Relaxed surfaces of HfB (Pnma)

Miller indices refer to the conventional cell with roughly a = 6.5 Å, b = 3.2 Å, c = 4.9 Å. A slab's termination, or an adsorbate's site, needn't be the most stable one. Unless it was free, the lattice is the bulk crystal's, which may come from another functional.

A (101) slab (12 B and 12 Hf atoms), relaxed in PBEsol with the first 8 atoms held:
24
Lattice="3.2016 0 0 0 8.1177 0 0 0 25.7352" pbc="T T F"
Hf 0.8 2.396 11.403
B 2.401 4.293 11.692
B 0.8 8.049 11.921
B 2.401 0.79 12.428
B 0.8 4.546 12.657
Hf 2.401 6.443 12.946
Hf 2.401 3.12 13.921
Hf 0.8 0.547 14.332
Hf 0.8 7.511 7.529
B 2.401 1.107 7.917
B 0.8 5.118 8.227
B 2.401 5.865 8.476
B 0.8 1.492 8.606
Hf 2.401 3.404 8.863
Hf 2.401 0.128 10.06
Hf 0.8 5.705 10.468
Hf 0.8 5.322 15.31
B 2.401 7.215 15.593
B 0.8 2.866 15.823
B 2.401 3.724 16.327
B 0.8 7.468 16.498
Hf 2.401 1.253 16.868
Hf 2.401 6.08 17.772
Hf 0.8 3.544 18.167

A (001) slab (12 B and 12 Hf atoms), relaxed in PBEsol:
24
Lattice="3.2016 0 0 0 6.4792 0 0 0 28.7494" pbc="T T F"
Hf 2.401 4.42 7.682
B 0.8 6.08 7.898
Hf 2.401 1.161 8.72
B 0.8 3.064 9.072
B 2.401 3.427 9.914
Hf 0.8 5.318 10.135
Hf 0.8 2.052 11.295
B 2.401 0.174 11.486
B 0.8 6.294 12.419
Hf 2.401 4.37 12.537
Hf 2.401 1.153 13.766
B 0.8 3.052 13.917
B 2.401 3.427 14.833
Hf 0.8 5.326 14.983
Hf 0.8 2.11 16.213
B 2.401 0.185 16.33
B 0.8 6.306 17.264
Hf 2.401 4.428 17.454
Hf 2.401 1.161 18.614
B 0.8 3.052 18.835
B 2.401 3.415 19.678
Hf 0.8 5.318 20.03
B 2.401 0.399 20.851
Hf 0.8 2.059 21.067

A (102) slab (20 B and 20 Hf atoms), relaxed in PBEsol:
40
Lattice="3.2016 0 0 0 13.8505 0 0 0 25.4419" pbc="T T F"
B 0.8 0.886 7.955
B 0.8 4.463 8.007
Hf 0.8 6.918 8.036
Hf 0.8 10.322 8
Hf 2.401 2.641 8.065
Hf 2.401 13.007 8.231
B 2.401 5.1 8.5
B 2.401 8.624 8.832
B 0.8 8.624 9.786
B 0.8 12.202 10.031
Hf 0.8 0.876 10.283
Hf 0.8 4.303 10.329
Hf 2.401 6.883 10.599
Hf 2.401 10.377 10.566
B 2.401 12.875 10.727
B 2.401 2.591 11.13
B 0.8 2.58 12.104
B 0.8 6.144 12.359
Hf 0.8 8.646 12.53
Hf 0.8 12.12 12.52
Hf 2.401 0.849 12.922
Hf 2.401 4.323 12.912
B 2.401 6.825 13.083
B 2.401 10.389 13.338
B 0.8 10.377 14.312
B 0.8 0.094 14.715
Hf 0.8 6.086 14.843
Hf 0.8 2.592 14.876
Hf 2.401 8.666 15.113
Hf 2.401 12.093 15.159
B 2.401 0.767 15.411
B 2.401 4.345 15.656
B 0.8 4.345 16.61
B 0.8 7.869 16.942
Hf 0.8 13.812 17.211
Hf 2.401 2.647 17.442
Hf 2.401 6.051 17.406
B 2.401 8.506 17.435
Hf 0.8 10.328 17.377
B 2.401 12.083 17.487

A (210) slab (20 B and 20 Hf atoms), relaxed in PBEsol:
40
Lattice="4.8905 0 0 0 9.1094 0 0 0 24.9804" pbc="T T F"
Hf 3.089 2.055 7.742
B 4.355 4.161 7.676
Hf 4.246 6.609 7.742
B 2.981 8.715 7.676
Hf 0.633 0.228 8.178
Hf 1.812 4.782 8.178
B 0.41 2.776 8.409
B 2.035 7.331 8.409
B 4.438 1.874 9.77
B 2.898 6.429 9.77
Hf 4.266 4.372 10.014
Hf 3.07 8.927 10.014
Hf 1.829 2.574 10.437
Hf 0.616 7.129 10.437
B 0.472 0.481 10.639
B 1.974 5.036 10.639
B 2.896 4.174 12.055
B 4.44 8.729 12.055
Hf 4.277 2.101 12.246
Hf 3.059 6.656 12.246
Hf 1.831 0.311 12.734
Hf 0.614 4.865 12.734
B 1.994 2.792 12.926
B 0.451 7.347 12.926
B 2.917 1.931 14.342
B 4.419 6.485 14.342
Hf 3.061 4.392 14.543
Hf 4.274 8.947 14.543
Hf 0.625 2.594 14.966
Hf 1.821 7.149 14.966
B 1.992 0.538 15.211
B 0.453 5.092 15.211
B 4.48 4.19 16.572
B 2.855 8.745 16.572
Hf 3.078 2.184 16.803
Hf 4.257 6.739 16.803
Hf 0.644 0.357 17.239
Hf 1.801 4.912 17.239
B 0.536 2.806 17.304
B 1.91 7.36 17.304

A (211) slab (24 B and 24 Hf atoms), relaxed in PBEsol:
48
Lattice="5.8452 0 0 -2.338 8.4072 0 0 0 26.4365" pbc="T T F"
Hf 0.115 0.229 7.585
B 0.893 2.548 7.79
Hf 2.772 4.071 8.045
Hf 2.921 0.991 8.15
B -0.358 7.13 8.099
B 3.938 6.336 8.396
B 5.087 2.321 8.517
Hf -0.121 4.713 8.588
Hf 1.818 6.924 9.434
B 4.902 0.891 9.664
B 3.75 5.392 9.919
Hf 1.096 2.312 10.122
Hf -1.107 7.695 10.236
B 2.088 4.584 10.293
B 3.274 0.644 10.548
Hf 4.013 3.038 10.634
Hf 0.06 5.23 11.629
B 0.842 7.6 11.746
B 1.988 3.701 11.987
Hf 5.169 0.613 12.166
Hf 2.981 5.959 12.222
B 0.341 2.878 12.401
B -0.815 7.36 12.639
Hf 2.258 1.323 12.752
Hf 4.172 3.543 13.685
B -0.939 5.913 13.797
B 0.244 1.988 14.035
Hf 1.11 7.314 14.214
Hf 1.261 4.253 14.27
B 4.442 1.165 14.449
B 3.25 5.673 14.69
Hf -1.814 8.043 14.807
Hf 2.417 1.828 15.803
B 3.156 4.222 15.888
B 4.341 0.282 16.144
Hf -0.647 5.578 16.2
Hf -0.512 2.554 16.315
B 0.341 7.881 16.517
B 1.528 3.975 16.773
Hf 2.274 6.35 17.003
Hf 0.706 0.153 17.849
B 1.342 2.545 17.92
B 0.153 6.937 18.04
Hf 3.509 3.875 18.287
B -1.395 6.144 18.338
Hf 3.658 0.795 18.392
B -0.309 2.318 18.647
Hf 0.47 4.637 18.851

A (101) slab (24 B and 24 Hf atoms), relaxed in PBEsol:
48
Lattice="3.2016 0 0 0 16.2353 0 0 0 27.1213" pbc="T T F"
Hf 2.401 0.047 7.551
Hf 0.8 13.762 7.99
Hf 0.8 2.341 8.805
Hf 0.8 10.518 8.961
B 2.401 4.11 9.307
B 2.401 12.367 9.252
B 0.8 16.114 9.399
B 0.8 8.15 9.643
B 2.401 0.738 9.89
B 2.401 8.906 9.91
B 0.8 4.497 9.956
Hf 2.401 6.419 10.215
B 0.8 12.639 10.173
Hf 2.401 14.528 10.427
Hf 2.401 3.069 11.416
Hf 2.401 11.214 11.435
Hf 0.8 0.512 11.794
Hf 0.8 8.7 11.898
Hf 0.8 5.376 12.697
Hf 0.8 13.445 12.821
B 2.401 7.268 13.087
B 2.401 15.344 13.092
B 0.8 2.914 13.278
B 0.8 10.978 13.341
B 2.401 3.754 13.78
B 2.401 11.817 13.843
B 0.8 7.463 14.035
B 0.8 15.622 14.029
Hf 2.401 1.286 14.301
Hf 2.401 9.356 14.424
Hf 2.401 6.031 15.224
Hf 2.401 14.219 15.327
Hf 0.8 3.517 15.686
Hf 0.8 11.662 15.706
Hf 0.8 0.204 16.695
B 2.401 2.092 16.949
Hf 0.8 8.312 16.906
B 0.8 5.825 17.211
B 2.401 10.235 17.165
B 0.8 13.993 17.232
B 2.401 6.582 17.478
B 2.401 14.853 17.723
B 0.8 10.621 17.815
B 0.8 2.364 17.869
Hf 2.401 4.213 18.16
Hf 2.401 12.39 18.317
Hf 2.401 0.969 19.132
Hf 0.8 14.685 19.57
